Relaxed structures: R-3m HgIn(01-12) on R-3c MgCO3(10-14)

2 cells of HgIn(01-12) on 1 of MgCO3(10-14), with [01-1-1] along [1-210]; the film is strained by −1.1% and −4.1% in the plane and +3.2% along its normal. The learned potential PET-MAD placed the film on the substrate, for up to three pairs of terminations. DFT then relaxed up to 6 Å on each side of the interface, with the rest of the substrate held and the rest of the film rigid, and the same atoms of each slab alone.

The interface (14 C, 10 Hg, 10 In, 14 Mg and 42 O atoms), relaxed in r2SCAN+rVV10:
90
Lattice="4.619 0 0 0 7.2608 0 0 0 46.08" pbc="T T F"
O 3.023 1.506 6.776
O 1.591 5.138 6.775
O 1.045 2.322 7.398
O 3.57 5.951 7.398
C 2.345 2.317 7.452
C 2.27 5.948 7.452
Mg 4.579 0.52 7.619
Mg 0.037 4.151 7.618
O 2.932 3.18 8.242
O 1.684 6.811 8.242
O 3.963 0.828 9.531
O 0.655 4.458 9.53
O 1.279 1.653 10.236
Mg 2.323 3.457 10.231
O 3.34 5.284 10.234
Mg 2.294 7.088 10.23
C 4.616 1.653 10.266
C 0.002 5.283 10.265
O 3.982 2.472 11.018
O 0.635 6.102 11.018
O 2.954 0.133 12.222
O 1.665 3.763 12.222
O 1.021 0.952 12.979
C 2.309 0.952 12.979
Mg 0 2.768 12.979
C 2.309 4.583 12.979
O 3.598 4.583 12.979
Mg 0 6.398 12.979
O 2.954 1.772 13.737
O 1.665 5.403 13.737
O 0.644 3.071 14.936
O 3.975 6.701 14.936
C 0 0.261 15.694
O 1.289 0.261 15.694
Mg 2.309 2.076 15.694
C 0 3.891 15.694
O 3.33 3.891 15.694
Mg 2.309 5.706 15.694
O 3.975 1.081 16.451
O 0.644 4.711 16.451
O 1.665 2.379 17.651
O 2.954 6.01 17.651
Mg 0 1.384 18.408
C 2.309 3.199 18.408
O 3.598 3.199 18.408
Mg 0 5.014 18.408
O 1.021 6.829 18.408
C 2.309 6.829 18.408
O 2.954 0.389 19.165
O 1.665 4.019 19.165
O 0.642 1.683 20.37
O 3.982 5.316 20.371
Mg 2.304 0.691 21.146
C 0.004 2.502 21.123
O 3.34 2.5 21.141
Mg 2.322 4.323 21.146
C 0.003 6.133 21.124
O 1.286 6.129 21.142
O 0.651 3.326 21.866
O 3.977 6.956 21.869
O 1.688 0.97 23.127
O 2.948 4.606 23.128
Mg 4.607 0.004 23.802
Mg 0.028 3.634 23.799
C 2.294 1.834 23.887
O 3.591 1.826 23.937
O 1.046 5.457 23.943
C 2.342 5.464 23.895
O 1.632 2.665 24.569
O 3.009 6.288 24.583
Hg 0.253 0.799 27.158
Hg 0.243 4.434 27.169
In 2.566 2.624 27.364
In 2.569 6.252 27.361
In 1.506 0.602 30.188
In 1.507 4.231 30.188
Hg 3.816 2.413 30.268
Hg 3.822 6.044 30.27
Hg 2.647 0.67 33.064
In 0.337 2.485 33.064
Hg 2.647 4.3 33.064
In 0.337 6.115 33.064
In 3.651 0.67 35.899
In 3.651 4.3 35.899
Hg 1.32 2.484 36.025
Hg 1.32 6.115 36.025
In 2.742 2.513 38.716
In 2.742 6.143 38.716
Hg 0.426 0.696 39.093
Hg 0.426 4.326 39.093

The slab of R-3c MgCO3(10-14) alone (14 C, 14 Mg and 42 O atoms), relaxed in r2SCAN+rVV10:
70
Lattice="4.619 0 0 0 7.2608 0 0 0 32" pbc="T T F"
O 3.023 1.506 7.083
O 1.591 5.138 7.082
O 1.045 2.322 7.705
O 3.57 5.951 7.705
C 2.345 2.317 7.759
C 2.27 5.948 7.759
Mg 4.579 0.52 7.926
Mg 0.037 4.151 7.925
O 2.932 3.18 8.549
O 1.684 6.811 8.549
O 3.963 0.828 9.838
O 0.655 4.458 9.838
O 1.279 1.653 10.543
Mg 2.323 3.457 10.538
O 3.34 5.284 10.541
Mg 2.294 7.088 10.537
C 4.616 1.653 10.573
C 0.002 5.283 10.572
O 3.982 2.472 11.325
O 0.635 6.102 11.325
O 2.954 0.133 12.529
O 1.665 3.763 12.529
O 1.021 0.952 13.287
C 2.309 0.952 13.287
Mg 0 2.768 13.287
C 2.309 4.583 13.287
O 3.598 4.583 13.287
Mg 0 6.398 13.287
O 2.954 1.772 14.044
O 1.665 5.403 14.044
O 0.644 3.071 15.243
O 3.975 6.701 15.243
C 0 0.261 16.001
O 1.289 0.261 16.001
Mg 2.309 2.076 16.001
C 0 3.891 16.001
O 3.33 3.891 16.001
Mg 2.309 5.706 16.001
O 3.975 1.081 16.758
O 0.644 4.711 16.758
O 1.665 2.379 17.958
O 2.954 6.01 17.958
Mg 0 1.384 18.715
C 2.309 3.199 18.715
O 3.598 3.199 18.715
Mg 0 5.014 18.715
O 1.021 6.829 18.715
C 2.309 6.829 18.715
O 2.954 0.389 19.472
O 1.665 4.019 19.472
O 0.639 1.681 20.675
O 3.982 5.312 20.675
C 0.003 2.502 21.426
C 4.617 6.133 21.426
Mg 2.296 0.698 21.463
O 3.34 2.502 21.453
Mg 2.325 4.329 21.463
O 1.281 6.132 21.454
O 0.655 3.328 22.163
O 3.966 6.959 22.163
O 1.68 0.974 23.453
O 2.942 4.604 23.452
Mg 0.036 3.628 24.077
Mg 4.586 7.258 24.077
C 2.271 1.836 24.241
C 2.351 5.466 24.24
O 3.573 1.828 24.291
O 1.049 5.459 24.291
O 1.596 2.653 24.915
O 3.026 6.284 24.915

The strained slab of R-3m HgIn(01-12) alone (10 Hg and 10 In atoms), relaxed in r2SCAN+rVV10:
20
Lattice="4.619 0 0 0 7.2608 0 0 0 25.6" pbc="T T F"
Hg 0.491 0.65 6.874
Hg 0.491 4.281 6.873
In 2.81 2.463 7.125
In 2.81 6.093 7.125
In 1.756 0.457 9.941
In 1.756 4.087 9.941
Hg 4.072 2.267 9.983
Hg 4.072 5.897 9.983
Hg 2.811 0.517 12.806
In 0.501 2.332 12.806
Hg 2.811 4.147 12.806
In 0.501 5.962 12.806
In 3.814 0.517 15.641
In 3.814 4.147 15.641
Hg 1.484 2.331 15.767
Hg 1.484 5.962 15.767
In 2.906 2.36 18.458
In 2.906 5.99 18.458
Hg 0.59 0.543 18.835
Hg 0.59 4.173 18.835
